Relaxed surfaces of Co3O6K (Cmcm)

Miller indices refer to the conventional cell with roughly a = 8.5 Å, b = 4.9 Å, c = 12.9 Å. A slab's termination, or an adsorbate's site, needn't be the most stable one. Unless it was free, the lattice is the bulk crystal's, which may come from another functional.

A (001) slab (12 Co, 4 K and 24 O atoms), relaxed in RPBE:
40
Lattice="4.9477 0 0 0.0069 8.5736 0 0 0 28.6446" pbc="T T F"
K 1.659 2.849 8.106
O 3.293 0.01 10.078
O 0.83 1.435 10.09
O 3.314 2.857 10.081
O 0.832 4.28 10.08
O 3.298 5.707 10.084
O 0.821 7.145 10.076
Co 4.95 5.721 11.019
Co 2.47 7.148 11.007
Co 4.948 8.566 11.022
Co 2.486 1.42 11.058
Co 0.005 2.86 11.069
Co 2.484 4.294 11.055
O 4.132 1.423 12.011
O 1.653 2.857 12.011
O 4.129 4.296 12.008
O 1.654 5.723 11.99
O 4.125 7.142 11.977
O 1.652 8.57 11.993
K 0.829 1.436 14.33
K 3.306 5.722 14.315
O 1.651 0.01 16.637
O 1.66 5.71 16.634
O 4.13 7.143 16.634
O 4.123 1.436 16.654
O 1.647 2.855 16.667
O 4.121 4.283 16.652
Co 0.005 0.007 17.589
Co 2.472 1.435 17.626
Co 4.94 2.861 17.638
Co 2.47 4.279 17.623
Co 0.015 5.707 17.586
Co 2.481 7.147 17.575
O 0.819 1.42 18.561
O 3.29 2.859 18.569
O 0.822 4.297 18.566
O 3.306 5.721 18.554
O 0.843 7.144 18.564
O 3.308 8.567 18.564
K 4.135 7.136 20.538

A (001) slab with O added as an adsorbate (24 Co, 8 K and 49 O atoms), relaxed in RPBE with the first 42 atoms held:
81
Lattice="-4.9408 8.5736 0 -9.8953 0 0 0 0 28.6446" pbc="T T F"
K -8.243 2.846 6.858
K -3.295 2.846 6.858
O -6.614 0.011 8.828
O -1.667 0.011 8.828
O -9.076 1.434 8.842
O -4.128 1.434 8.842
O -6.593 2.857 8.835
O -1.646 2.857 8.835
O -9.074 4.28 8.833
O -4.126 4.28 8.833
O -11.558 5.706 8.834
O -6.61 5.706 8.834
O -9.087 7.145 8.827
O -4.139 7.145 8.827
Co -7.421 1.419 9.811
Co -2.473 1.419 9.811
Co -9.901 2.86 9.823
Co -4.954 2.86 9.823
Co -7.423 4.294 9.808
Co -2.476 4.294 9.808
Co -9.904 5.721 9.77
Co -4.957 5.721 9.77
Co -12.385 7.148 9.757
Co -7.437 7.148 9.757
Co -9.907 8.566 9.773
Co -4.96 8.566 9.773
O -8.253 5.723 10.742
O -3.305 5.723 10.742
O -10.73 7.141 10.727
O -5.782 7.141 10.727
O -13.203 8.569 10.744
O -8.255 8.569 10.744
O -5.775 1.423 10.763
O -0.828 1.423 10.763
O -8.253 2.856 10.764
O -3.305 2.856 10.764
O -10.725 4.296 10.76
O -5.777 4.296 10.76
K -9.065 1.435 13.08
K -4.118 1.435 13.08
K -11.536 5.722 13.065
K -6.588 5.722 13.065
O -8.22 0.016 15.375
O -3.292 0.004 15.419
O -10.699 1.427 15.387
O -5.754 1.444 15.389
O -8.234 2.867 15.393
O -3.286 2.858 15.392
O -10.703 4.289 15.386
O -5.752 4.304 15.384
O -13.16 5.717 15.373
O -8.229 5.73 15.417
O -10.682 7.149 15.425
O -5.736 7.15 15.364
Co -9.859 0.007 16.339
Co -4.903 5.72 16.336
Co -12.351 7.153 16.326
Co -7.362 7.154 16.327
Co -4.943 0.041 16.363
Co -7.41 1.449 16.36
Co -2.456 1.443 16.367
Co -9.887 2.856 16.369
Co -4.939 2.88 16.368
Co -12.359 4.278 16.357
Co -7.404 4.285 16.364
Co -9.881 5.686 16.36
O -6.59 0.018 17.306
O -1.608 0.006 17.294
O -9.055 1.429 17.296
O -4.116 1.453 17.293
O -11.534 2.862 17.302
O -6.586 2.869 17.302
O -9.06 4.278 17.297
O -4.105 4.302 17.301
O -11.533 5.709 17.297
O -6.55 5.724 17.286
O -13.985 7.15 17.332
O -9.023 7.151 17.404
O -8.976 7.15 18.809
K -6.371 7.145 19.431
K -11.528 7.143 19.465

A (001) slab with O added as an adsorbate (24 Co, 8 K and 49 O atoms), relaxed in RPBE with the first 42 atoms held:
81
Lattice="-4.9408 8.5736 0 -9.8953 0 0 0 0 28.6446" pbc="T T F"
K -8.243 2.846 6.858
K -3.295 2.846 6.858
O -6.614 0.011 8.828
O -1.667 0.011 8.828
O -9.076 1.434 8.842
O -4.128 1.434 8.842
O -6.593 2.857 8.835
O -1.646 2.857 8.835
O -9.074 4.28 8.833
O -4.126 4.28 8.833
O -11.558 5.706 8.834
O -6.61 5.706 8.834
O -9.087 7.145 8.827
O -4.139 7.145 8.827
Co -7.421 1.419 9.811
Co -2.473 1.419 9.811
Co -9.901 2.86 9.823
Co -4.954 2.86 9.823
Co -7.423 4.294 9.808
Co -2.476 4.294 9.808
Co -9.904 5.721 9.77
Co -4.957 5.721 9.77
Co -12.385 7.148 9.757
Co -7.437 7.148 9.757
Co -9.907 8.566 9.773
Co -4.96 8.566 9.773
O -8.253 5.723 10.742
O -3.305 5.723 10.742
O -10.73 7.141 10.727
O -5.782 7.141 10.727
O -13.203 8.569 10.744
O -8.255 8.569 10.744
O -5.775 1.423 10.763
O -0.828 1.423 10.763
O -8.253 2.856 10.764
O -3.305 2.856 10.764
O -10.725 4.296 10.76
O -5.777 4.296 10.76
K -9.065 1.435 13.08
K -4.118 1.435 13.08
K -11.536 5.722 13.065
K -6.588 5.722 13.065
O -8.255 0.034 15.385
O -3.31 0.02 15.368
O -10.722 1.453 15.402
O -5.787 1.458 15.398
O -3.3 2.861 15.399
O -10.709 4.289 15.435
O -5.779 4.294 15.384
O -13.179 5.727 15.363
O -8.245 5.706 15.409
O -10.725 7.166 15.353
O -5.768 7.153 15.362
O -8.262 2.874 15.47
Co -4.958 0.029 16.329
Co -0.006 0.012 16.336
Co -4.927 5.722 16.318
Co -9.905 5.753 16.327
Co -12.37 7.171 16.317
Co -7.418 7.161 16.315
Co -7.426 1.44 16.398
Co -2.489 1.437 16.365
Co -9.923 2.844 16.405
Co -4.951 2.875 16.376
Co -7.395 4.29 16.38
Co -2.485 4.29 16.365
O -9.092 1.416 17.321
O -4.134 1.433 17.297
O -6.589 2.873 17.319
O -1.676 2.855 17.312
O -4.125 4.311 17.302
O -11.554 5.747 17.278
O -6.572 5.737 17.285
O -14.01 7.153 17.298
O -9.067 7.176 17.282
O -11.534 8.568 17.322
O -6.598 8.57 17.306
O -9.082 4.366 17.454
O -9.1 4.505 18.811
K -5.791 7.101 19.313
K -10.602 6.903 19.356

A (001) slab with O2H added as an adsorbate (24 Co, 1 H, 8 K and 50 O atoms, net moment 1 μB), relaxed in RPBE with the first 42 atoms held:
83
Lattice="-4.9408 8.5736 0 -9.8953 0 0 0 0 28.6446" pbc="T T F"
K -8.243 2.846 6.858
K -3.295 2.846 6.858
O -6.614 0.011 8.828
O -1.667 0.011 8.828
O -9.076 1.434 8.842
O -4.128 1.434 8.842
O -6.593 2.857 8.835
O -1.646 2.857 8.835
O -9.074 4.28 8.833
O -4.126 4.28 8.833
O -11.558 5.706 8.834
O -6.61 5.706 8.834
O -9.087 7.145 8.827
O -4.139 7.145 8.827
Co -7.421 1.419 9.811
Co -2.473 1.419 9.811
Co -9.901 2.86 9.823
Co -4.954 2.86 9.823
Co -7.423 4.294 9.808
Co -2.476 4.294 9.808
Co -9.904 5.721 9.77
Co -4.957 5.721 9.77
Co -12.385 7.148 9.757
Co -7.437 7.148 9.757
Co -9.907 8.566 9.773
Co -4.96 8.566 9.773
O -8.253 5.723 10.742
O -3.305 5.723 10.742
O -10.73 7.141 10.727
O -5.782 7.141 10.727
O -13.203 8.569 10.744
O -8.255 8.569 10.744
O -5.775 1.423 10.763
O -0.828 1.423 10.763
O -8.253 2.856 10.764
O -3.305 2.856 10.764
O -10.725 4.296 10.76
O -5.777 4.296 10.76
K -9.065 1.435 13.08
K -4.118 1.435 13.08
K -11.536 5.722 13.065
K -6.588 5.722 13.065
O -8.248 0.011 15.372
O -3.285 0.007 15.388
O -10.708 1.437 15.414
O -5.764 1.434 15.381
O -8.249 2.859 15.411
O -3.286 2.853 15.411
O -10.709 4.281 15.41
O -5.773 4.282 15.387
O -13.179 5.705 15.37
O -8.235 5.716 15.391
O -10.704 7.14 15.372
O -5.769 7.149 15.381
Co -4.934 0.002 16.334
Co -7.411 1.435 16.347
Co -4.933 5.705 16.329
Co -12.359 7.145 16.311
Co -7.415 7.148 16.343
Co -14.83 8.571 16.34
Co -2.465 1.432 16.38
Co -9.895 2.865 16.392
Co -4.947 2.86 16.371
Co -7.42 4.282 16.369
Co -2.471 4.283 16.372
Co -9.878 5.716 16.352
O -9.053 1.412 17.34
O -4.124 1.422 17.294
O -6.595 2.854 17.294
O -1.65 2.863 17.315
O -9.066 4.298 17.311
O -4.123 4.295 17.298
O -11.536 5.733 17.301
O -6.581 5.721 17.299
O -14.001 7.135 17.284
O -9.066 7.15 17.321
O -11.53 8.572 17.273
O -6.577 8.56 17.318
H -8.684 1.286 19.015
K -5.701 7.104 19.434
K -11.007 7.302 19.46
O -8.396 1.275 19.994
O -13.435 8.542 20.418

A (001) slab with O2H added as an adsorbate (24 Co, 1 H, 8 K and 50 O atoms, net moment 1 μB), relaxed in RPBE with the first 42 atoms held:
83
Lattice="-4.9408 8.5736 0 -9.8953 0 0 0 0 28.6446" pbc="T T F"
K -8.243 2.846 6.858
K -3.295 2.846 6.858
O -6.614 0.011 8.828
O -1.667 0.011 8.828
O -9.076 1.434 8.842
O -4.128 1.434 8.842
O -6.593 2.857 8.835
O -1.646 2.857 8.835
O -9.074 4.28 8.833
O -4.126 4.28 8.833
O -11.558 5.706 8.834
O -6.61 5.706 8.834
O -9.087 7.145 8.827
O -4.139 7.145 8.827
Co -7.421 1.419 9.811
Co -2.473 1.419 9.811
Co -9.901 2.86 9.823
Co -4.954 2.86 9.823
Co -7.423 4.294 9.808
Co -2.476 4.294 9.808
Co -9.904 5.721 9.77
Co -4.957 5.721 9.77
Co -12.385 7.148 9.757
Co -7.437 7.148 9.757
Co -9.907 8.566 9.773
Co -4.96 8.566 9.773
O -8.253 5.723 10.742
O -3.305 5.723 10.742
O -10.73 7.141 10.727
O -5.782 7.141 10.727
O -13.203 8.569 10.744
O -8.255 8.569 10.744
O -5.775 1.423 10.763
O -0.828 1.423 10.763
O -8.253 2.856 10.764
O -3.305 2.856 10.764
O -10.725 4.296 10.76
O -5.777 4.296 10.76
K -9.065 1.435 13.08
K -4.118 1.435 13.08
K -11.536 5.722 13.065
K -6.588 5.722 13.065
O -8.24 0.018 15.372
O -3.295 0.009 15.391
O -10.717 1.44 15.389
O -5.759 1.442 15.408
O -8.233 2.861 15.409
O -3.299 2.856 15.409
O -10.712 4.287 15.378
O -5.761 4.287 15.408
O -13.185 5.712 15.369
O -8.222 5.717 15.384
O -5.767 7.144 15.379
O -10.704 7.151 15.369
Co -9.889 0.012 16.331
Co -12.358 4.283 16.346
Co -9.871 5.716 16.329
Co -4.932 5.721 16.335
Co -12.359 7.153 16.311
Co -7.413 7.151 16.341
Co -4.938 0.002 16.352
Co -7.416 1.434 16.371
Co -2.469 1.436 16.371
Co -9.893 2.866 16.37
Co -4.946 2.861 16.388
Co -7.413 4.286 16.375
O -9.071 1.426 17.291
O -4.12 1.423 17.303
O -11.541 2.867 17.295
O -6.596 2.858 17.31
O -9.068 4.299 17.297
O -4.101 4.307 17.339
O -11.529 5.72 17.262
O -6.577 5.734 17.305
O -9.064 7.142 17.317
O -14.002 7.156 17.285
O -11.532 8.56 17.305
O -6.578 8.572 17.308
H -3.993 4.53 19.03
K -11.006 6.981 19.459
K -5.719 7.195 19.457
O -4.187 4.684 20.021
O -3.447 5.783 20.417

A (001) slab (24 Co, 8 K and 48 O atoms), relaxed in RPBE with the first 42 atoms held:
80
Lattice="-4.9408 8.5736 0 -9.8953 0 0 0 0 28.6446" pbc="T T F"
K -8.243 2.846 6.858
K -3.295 2.846 6.858
O -6.614 0.011 8.828
O -1.667 0.011 8.828
O -9.076 1.434 8.842
O -4.128 1.434 8.842
O -6.593 2.857 8.835
O -1.646 2.857 8.835
O -9.074 4.28 8.833
O -4.126 4.28 8.833
O -11.558 5.706 8.834
O -6.61 5.706 8.834
O -9.087 7.145 8.827
O -4.139 7.145 8.827
Co -7.421 1.419 9.811
Co -2.473 1.419 9.811
Co -9.901 2.86 9.823
Co -4.954 2.86 9.823
Co -7.423 4.294 9.808
Co -2.476 4.294 9.808
Co -9.904 5.721 9.77
Co -4.957 5.721 9.77
Co -12.385 7.148 9.757
Co -7.437 7.148 9.757
Co -9.907 8.566 9.773
Co -4.96 8.566 9.773
O -8.253 5.723 10.742
O -3.305 5.723 10.742
O -10.73 7.141 10.727
O -5.782 7.141 10.727
O -13.203 8.569 10.744
O -8.255 8.569 10.744
O -5.775 1.423 10.763
O -0.828 1.423 10.763
O -8.253 2.856 10.764
O -3.305 2.856 10.764
O -10.725 4.296 10.76
O -5.777 4.296 10.76
K -9.065 1.435 13.08
K -4.118 1.435 13.08
K -11.536 5.722 13.065
K -6.588 5.722 13.065
O -8.235 0.013 15.391
O -3.287 0.012 15.39
O -10.71 1.439 15.408
O -5.762 1.438 15.408
O -8.239 2.858 15.421
O -3.291 2.857 15.42
O -10.711 4.286 15.405
O -5.764 4.286 15.405
O -13.174 5.713 15.388
O -8.225 5.713 15.388
O -10.704 7.146 15.386
O -5.756 7.147 15.387
Co -9.88 0.01 16.343
Co -4.932 0.01 16.343
Co -9.871 5.71 16.339
Co -4.923 5.71 16.34
Co -12.352 7.15 16.329
Co -7.404 7.15 16.329
Co -7.414 1.438 16.379
Co -2.466 1.438 16.379
Co -9.894 2.864 16.391
Co -4.946 2.864 16.391
Co -7.415 4.282 16.376
Co -2.468 4.282 16.376
O -9.067 1.423 17.314
O -4.119 1.423 17.314
O -6.595 2.862 17.323
O -1.648 2.862 17.322
O -9.064 4.3 17.32
O -4.116 4.3 17.319
O -11.527 5.724 17.308
O -6.579 5.724 17.309
O -13.99 7.147 17.317
O -9.042 7.147 17.317
O -11.524 8.57 17.318
O -6.577 8.57 17.318
K -10.695 7.137 19.292
K -5.748 7.139 19.292
